Relaxed structures: P2/c NiWO4(120) on C2/c BiVO4(010)

1 cell of NiWO4(120) on 2 of BiVO4(010), with [001] along [001]; the film is strained by +4.5% and −4.5% in the plane and +0.5% along its normal. The learned potential PET-MAD placed the film on the substrate, for up to three pairs of terminations. DFT then relaxed up to 6 Å on each side of the interface, with the rest of the substrate held and the rest of the film rigid, and the same atoms of each slab alone.

The interface (16 Bi, 16 Ni, 128 O, 16 V and 16 W atoms), relaxed in r2SCAN+rVV10:
192
Lattice="5.1104 0 0 0.0033 10.2354 0 0 0 57.6" pbc="T T F"
O 2.017 1.145 7.121
O 0.517 3.979 7.126
O 2.018 6.263 7.121
O 0.519 9.097 7.126
V 1.276 0.001 8.063
Bi 3.841 2.563 8.097
V 1.277 5.119 8.063
Bi 3.843 7.68 8.097
O 2.606 4.291 8.95
O 2.608 9.409 8.95
O 5.075 0.831 8.969
O 5.077 5.949 8.969
O 2.585 1.801 9.909
O 5.09 3.321 9.902
O 2.587 6.919 9.909
O 5.092 8.439 9.902
Bi 3.835 -0.001 10.806
V 1.279 2.558 10.804
Bi 3.837 5.117 10.806
V 1.281 7.675 10.804
O 0.594 1.327 11.75
O 1.96 3.794 11.744
O 0.595 6.445 11.75
O 1.961 8.912 11.744
O 3.12 1.288 12.852
O 4.547 3.829 12.852
O 3.122 6.406 12.852
O 4.548 8.947 12.852
Bi 1.278 0 13.769
V 3.834 2.559 13.774
Bi 1.279 5.118 13.769
V 3.835 7.677 13.774
O 0 1.835 14.69
O 2.557 3.282 14.69
O 0.002 6.953 14.69
O 2.558 8.4 14.69
O 2.556 0.724 15.728
O 0.001 4.394 15.728
O 2.557 5.841 15.728
O 0.003 9.512 15.728
V 3.833 0 16.645
Bi 1.278 2.559 16.65
V 3.834 5.118 16.645
Bi 1.28 7.677 16.65
O 4.546 1.271 17.566
O 3.121 3.847 17.566
O 4.548 6.388 17.566
O 3.123 8.965 17.566
O 1.991 1.271 18.634
O 0.566 3.847 18.634
O 1.992 6.388 18.634
O 0.568 8.965 18.634
V 1.278 0 19.556
Bi 3.834 2.559 19.551
V 1.279 5.118 19.556
Bi 3.835 7.677 19.551
O 0.001 0.724 20.472
O 2.556 4.394 20.472
O 0.002 5.841 20.472
O 2.558 9.512 20.472
O 2.555 1.835 21.511
O 0.001 3.282 21.511
O 2.557 6.953 21.511
O 0.003 8.4 21.511
Bi 3.833 0 22.432
V 1.278 2.559 22.427
Bi 3.834 5.118 22.432
V 1.28 7.676 22.427
O 0.565 1.288 23.348
O 1.992 3.83 23.348
O 0.567 6.406 23.348
O 1.993 8.947 23.348
O 3.125 1.351 24.395
O 4.551 3.821 24.433
O 3.143 6.386 24.471
O 4.508 8.896 24.479
Bi 1.291 0.008 25.373
V 3.84 2.566 25.355
Bi 1.289 5.114 25.355
V 3.84 7.642 25.41
O 0.048 1.822 26.211
O 2.581 3.363 26.275
O 0.018 6.937 26.328
O 2.54 8.397 26.31
O 2.632 0.787 27.085
O 0.065 4.252 27.316
O 2.603 5.985 27.333
O 0.127 9.541 27.352
V 3.835 0.067 28.119
Bi 1.25 2.578 28.15
V 3.828 5.055 28.191
Bi 1.415 7.742 28.187
O 3.035 9.128 29.032
O 4.393 1.357 29.051
O 2.977 3.933 29.056
O 4.676 6.04 29.271
O 0.545 3.319 30.37
O 1.883 6.642 30.564
Ni 0.508 5.243 30.819
O 4.879 0.42 31.435
W 4.859 2.184 31.576
O 3.23 2.782 31.846
O 3.529 8.359 31.931
O 4.128 5.715 32.029
W 2.633 6.896 32.19
Ni 0.067 9.197 32.666
O 1.476 5.082 32.85
O 0.986 7.461 33.05
O 0.674 2.465 33.087
O 1.788 10.074 33.102
Ni 2.449 3.417 33.547
W 5.096 5.813 33.932
O 3.497 6.795 34.146
O 3.318 1.787 34.34
O 4.291 4.244 34.272
O 4.213 9.468 34.405
W 2.578 0.149 34.625
Ni 5.075 2.558 35.022
O 1.75 3.567 35.443
O 0.94 0.893 35.513
O 0.831 6.148 35.475
O 1.658 8.812 35.521
Ni 2.601 7.125 35.977
W 0.047 9.556 36.385
O 3.533 0.232 36.588
O 3.394 5.4 36.721
O 4.335 7.972 36.679
O 4.188 2.904 36.813
W 2.578 3.835 37.012
Ni 0.011 6.223 37.427
O 1.779 7.267 37.841
O 1.671 2.295 37.911
O 0.948 4.545 37.898
O 0.846 9.807 37.969
Ni 2.609 0.618 38.384
W 0.042 3.007 38.799
O 3.54 3.935 38.996
O 4.339 1.439 39.088
O 3.401 9.103 39.129
O 4.195 6.607 39.221
W 2.585 7.538 39.42
Ni 0.018 9.925 39.835
O 1.783 0.735 40.249
O 1.677 5.998 40.319
O 0.955 8.248 40.306
O 0.849 3.274 40.377
Ni 2.616 4.321 40.792
W 0.048 6.71 41.207
O 3.547 7.638 41.404
O 3.405 2.57 41.537
O 4.346 5.142 41.496
O 4.198 0.075 41.629
W 2.588 1.005 41.829
Ni 0.022 3.393 42.243
O 0.958 1.716 42.714
O 1.79 4.438 42.658
O 1.685 9.701 42.727
O 0.856 6.977 42.786
Ni 2.623 8.024 43.201
W 0.052 0.177 43.615
O 3.551 1.105 43.812
O 3.412 6.273 43.945
O 4.353 8.845 43.904
O 4.205 3.777 44.037
W 2.595 4.708 44.237
Ni 0.015 7.114 44.727
O 1.697 3.167 45.145
O 1.009 5.457 45.138
O 0.85 0.452 45.186
O 1.822 8.101 45.239
Ni 2.673 1.502 45.588
W 0.077 3.908 46.051
O 4.446 2.28 46.299
O 3.573 4.829 46.259
O 3.422 10.007 46.442
O 4.232 7.468 46.624
W 2.637 8.438 46.777
Ni 0.151 0.637 47.157
O 1.946 1.646 47.55
O 0.843 4.219 47.581
O 1.652 6.849 47.754
O 1.161 9.23 47.829
Ni 2.63 5.094 48.057
W 0.007 7.433 48.611
O 3.614 8.597 48.752
O 4.49 1.327 48.872
O 4.279 5.947 48.933
W 2.842 1.917 49.08
O 2.831 3.644 49.435
Ni 2.045 9.263 49.726
O 0.757 7.885 50.16
O 2.124 0.846 50.323

The strained slab of P2/c NiWO4(120) alone (16 Ni, 64 O and 16 W atoms), relaxed in r2SCAN+rVV10:
96
Lattice="5.1104 0 0 0.0033 10.2354 0 0 0 33.6" pbc="T T F"
O 0.441 3.195 6.846
O 1.835 6.446 7.059
Ni 0.676 4.962 7.489
O 4.8 0.447 7.794
W 4.837 2.183 8.143
O 3.199 2.817 8.335
O 3.487 8.339 8.282
O 4.181 5.717 8.448
W 2.635 6.853 8.598
Ni 0.03 9.192 9.05
O 1.497 5.052 9.352
O 0.981 7.449 9.472
O 1.752 10.075 9.55
O 0.705 2.434 9.634
Ni 2.457 3.405 10.057
W 5.088 5.856 10.399
O 3.491 6.813 10.582
O 4.305 4.271 10.741
O 3.321 1.774 10.817
O 4.193 9.464 10.845
W 2.564 0.129 11.065
Ni 5.071 2.575 11.516
O 1.756 3.589 11.939
O 0.831 6.184 11.938
O 0.932 0.9 11.982
O 1.663 8.833 11.998
Ni 2.603 7.154 12.454
W 0.042 9.602 12.878
O 3.538 0.267 13.077
O 3.399 5.435 13.21
O 4.34 8.007 13.168
O 4.193 2.939 13.302
W 2.583 3.87 13.501
Ni 0.016 6.258 13.915
O 1.784 7.302 14.33
O 1.675 2.33 14.4
O 0.952 4.58 14.386
O 0.85 9.842 14.458
Ni 2.614 0.653 14.873
W 0.046 3.042 15.288
O 3.545 3.97 15.485
O 4.344 1.474 15.576
O 3.406 9.138 15.618
O 4.2 6.642 15.71
W 2.59 7.573 15.909
Ni 0.023 9.96 16.324
O 1.788 0.77 16.738
O 1.682 6.033 16.808
O 0.959 8.283 16.795
O 0.854 3.309 16.866
Ni 2.621 4.356 17.281
W 0.053 6.745 17.696
O 3.552 7.673 17.893
O 3.409 2.606 18.026
O 4.351 5.177 17.985
O 4.203 0.11 18.118
W 2.593 1.04 18.317
Ni 0.027 3.428 18.732
O 1.794 4.473 19.146
O 0.963 1.751 19.203
O 1.689 9.736 19.216
O 0.861 7.012 19.275
Ni 2.628 8.059 19.689
W 0.057 0.212 20.104
O 3.556 1.14 20.301
O 3.416 6.308 20.434
O 4.358 8.88 20.393
O 4.21 3.812 20.526
W 2.6 4.743 20.726
Ni 0.02 7.15 21.216
O 1.702 3.202 21.633
O 1.013 5.493 21.627
O 0.855 0.487 21.675
O 1.827 8.136 21.728
Ni 2.678 1.537 22.077
W 0.082 3.943 22.54
O 3.578 4.864 22.748
O 4.45 2.315 22.788
O 3.427 10.042 22.931
O 4.237 7.503 23.113
W 2.642 8.473 23.266
Ni 0.155 0.672 23.646
O 1.951 1.681 24.039
O 0.848 4.254 24.069
O 1.657 6.884 24.243
O 1.166 9.265 24.318
Ni 2.635 5.129 24.546
W 0.012 7.468 25.1
O 3.619 8.632 25.241
O 4.494 1.362 25.361
O 4.284 5.982 25.421
W 2.847 1.952 25.569
O 2.836 3.679 25.924
Ni 2.05 9.298 26.215
O 0.762 7.92 26.649
O 2.129 0.881 26.812

The interface (16 Bi, 16 Ni, 128 O, 16 V and 16 W atoms), relaxed in r2SCAN+rVV10:
192
Lattice="5.1104 0 0 0.0033 10.2354 0 0 0 57.6" pbc="T T F"
O 2.406 1.825 7.054
O 0.123 3.327 7.083
O 2.408 6.943 7.054
O 0.125 8.445 7.083
V 1.275 2.559 8.009
Bi 3.843 5.098 8.04
V 1.276 7.677 8.009
Bi 3.845 10.215 8.04
O 0.452 1.229 8.895
O 2.111 3.873 8.906
O 0.453 6.346 8.895
O 2.112 8.99 8.906
O 3.075 1.259 9.852
O 4.592 3.86 9.852
O 3.077 6.377 9.852
O 4.594 8.977 9.852
Bi 1.28 0.001 10.755
V 3.83 2.558 10.751
Bi 1.282 5.119 10.755
V 3.832 7.675 10.751
O 5.068 1.871 11.691
O 2.597 3.245 11.696
O 5.07 6.989 11.691
O 2.599 8.363 11.696
O 2.556 0.724 12.783
O 0.001 4.394 12.783
O 2.557 5.841 12.783
O 0.003 9.512 12.783
V 3.833 0 13.699
Bi 1.278 2.559 13.704
V 3.834 5.118 13.699
Bi 1.28 7.677 13.704
O 4.546 1.271 14.621
O 3.121 3.847 14.621
O 4.548 6.388 14.621
O 3.123 8.965 14.621
O 1.991 1.271 15.689
O 0.566 3.847 15.689
O 1.992 6.388 15.689
O 0.568 8.965 15.689
V 1.278 0 16.611
Bi 3.834 2.559 16.606
V 1.279 5.118 16.611
Bi 3.835 7.677 16.606
O 0.001 0.724 17.527
O 2.556 4.394 17.527
O 0.002 5.841 17.527
O 2.558 9.512 17.527
O 2.555 1.835 18.565
O 0.001 3.282 18.565
O 2.557 6.953 18.565
O 0.003 8.4 18.565
Bi 3.833 0 19.486
V 1.278 2.559 19.481
Bi 3.834 5.118 19.486
V 1.28 7.676 19.481
O 0.565 1.288 20.403
O 1.992 3.83 20.403
O 0.567 6.406 20.403
O 1.993 8.947 20.403
O 3.12 1.288 21.471
O 4.547 3.829 21.471
O 3.122 6.406 21.471
O 4.548 8.947 21.471
Bi 1.278 0 22.388
V 3.834 2.559 22.393
Bi 1.279 5.118 22.388
V 3.835 7.677 22.393
O 0 1.835 23.309
O 2.557 3.282 23.309
O 0.002 6.953 23.309
O 2.558 8.4 23.309
O 2.574 0.707 24.396
O 5.068 4.437 24.378
O 2.625 5.808 24.419
O 0.007 9.512 24.409
Bi 1.238 2.581 25.31
Bi 1.313 7.697 25.331
V 3.836 10.228 25.311
V 3.854 5.118 25.373
O 3.045 3.795 26.186
O 4.579 6.496 26.233
O 4.545 1.237 26.263
O 3.107 8.991 26.271
O 0.378 3.984 27.015
O 2.125 6.377 27.217
O 1.951 1.431 27.396
O 0.56 8.862 27.358
V 1.217 5.119 28.029
Bi 3.701 2.586 28.137
Bi 3.941 7.622 28.139
V 1.214 0.029 28.239
O 2.279 4.173 28.932
O 0.05 5.895 28.985
O 5.084 0.609 29.182
O 2.458 9.668 29.204
O 3.228 1.973 30.437
O 4.658 8.611 30.645
Ni 3.516 0.002 30.76
O 2.481 4.654 31.604
W 2.537 2.915 31.826
O 0.903 2.273 31.962
O 1.296 6.99 31.985
O 1.914 9.617 32.031
W 0.409 8.467 32.222
Ni 2.935 6.164 32.755
O 4.363 0.022 32.893
O 3.871 7.88 33.138
O 4.646 5.253 33.187
O 3.567 2.628 33.265
Ni 0.209 1.65 33.678
W 2.875 9.495 33.982
O 1.272 8.536 34.197
O 2.058 0.832 34.342
O 1.089 3.31 34.431
O 1.965 5.864 34.494
W 0.335 4.951 34.71
Ni 2.834 2.518 35.144
O 4.618 1.515 35.548
O 3.704 9.183 35.543
O 3.817 4.198 35.613
O 4.533 6.513 35.614
Ni 0.366 8.203 36.056
W 2.917 5.763 36.484
O 1.3 4.855 36.685
O 2.1 7.351 36.776
O 1.16 9.922 36.818
O 1.953 2.183 36.91
W 0.342 1.252 37.109
Ni 2.887 9.1 37.524
O 4.655 8.055 37.938
O 3.822 0.541 37.995
O 4.546 2.792 38.008
O 3.72 5.515 38.066
Ni 0.376 4.468 38.481
W 2.917 2.08 38.896
O 1.304 1.152 39.093
O 2.105 3.648 39.184
O 1.165 6.219 39.226
O 1.96 8.715 39.318
W 0.35 7.785 39.517
Ni 2.892 5.397 39.932
O 4.659 4.352 40.347
O 3.83 7.074 40.403
O 4.554 9.324 40.416
O 3.724 1.812 40.475
Ni 0.38 0.766 40.89
W 2.925 8.613 41.304
O 1.312 7.685 41.501
O 1.17 2.516 41.634
O 2.113 10.18 41.593
O 1.965 5.012 41.726
W 0.354 4.082 41.926
Ni 2.897 1.694 42.34
O 4.664 0.649 42.755
O 3.834 3.371 42.811
O 4.559 5.622 42.825
O 3.732 8.345 42.883
Ni 0.388 7.298 43.298
W 2.929 4.91 43.712
O 1.317 3.982 43.909
O 2.117 6.477 44.001
O 1.177 9.049 44.042
O 1.97 1.309 44.134
W 0.359 0.379 44.334
Ni 2.891 8.208 44.824
O 4.572 1.92 45.242
O 3.885 9.865 45.235
O 3.727 4.635 45.283
O 4.697 7.221 45.336
Ni 0.439 3.584 45.685
W 2.952 1.179 46.148
O 1.336 0.258 46.356
O 2.211 2.807 46.396
O 1.185 5.315 46.539
O 1.997 7.854 46.721
W 0.402 6.885 46.874
Ni 3.027 4.45 47.254
O 4.822 3.441 47.647
O 3.717 0.868 47.678
O 4.036 6.093 47.926
O 4.528 8.473 47.851
Ni 0.397 10.228 48.154
W 2.883 7.889 48.708
O 1.379 6.726 48.849
O 2.255 3.76 48.969
O 2.045 9.375 49.03
W 0.608 3.17 49.177
O 0.595 1.443 49.532
Ni 4.92 6.059 49.823
O 3.632 7.437 50.257
O 5.001 4.241 50.42
